Relaxed crystal structures

PdAl2 (Fm-3m), relaxed in PBEsol:
{"group": "Fm-3m", "cell": {"a": 5.888}, "sites": [["Pd", "4a", 0, 0, 0], ["Al", "8c", 0.25, 0.25, 0.25]]}

Pd9Al16 (Fm-3m), relaxed in r2SCAN:
{"group": "Fm-3m", "cell": {"a": 11.847}, "sites": [["Pd", "4a", 0, 0, 0], ["Pd", "24e", 0.2474, 0, 0], ["Pd", "8c", 0.25, 0.25, 0.25], ["Al", "32f", 0.1292, 0.1292, 0.1292], ["Al", "32f", 0.3761, 0.3761, 0.3761]]}

Pd15Al16 (Fm-3m), relaxed in r2SCAN:
{"group": "Fm-3m", "cell": {"a": 12.159}, "sites": [["Pd", "4b", 0.5, 0.5, 0.5], ["Pd", "24d", 0, 0.25, 0.25], ["Pd", "24e", 0.2493, 0, 0], ["Pd", "8c", 0.25, 0.25, 0.25], ["Al", "32f", 0.1219, 0.1219, 0.1219], ["Al", "32f", 0.3743, 0.3743, 0.3743]]}

Pd26Al27 (Pm-3m), relaxed in r2SCAN:
{"group": "Pm-3m", "cell": {"a": 9.129}, "sites": [["Pd", "6e", 0.336, 0, 0], ["Pd", "12i", 0, 0.3321, 0.3321], ["Pd", "8g", 0.3322, 0.3322, 0.3322], ["Al", "8g", 0.1611, 0.1611, 0.1611], ["Al", "12j", 0.5, 0.1677, 0.1677], ["Al", "6f", 0.1658, 0.5, 0.5], ["Al", "1b", 0.5, 0.5, 0.5]]}
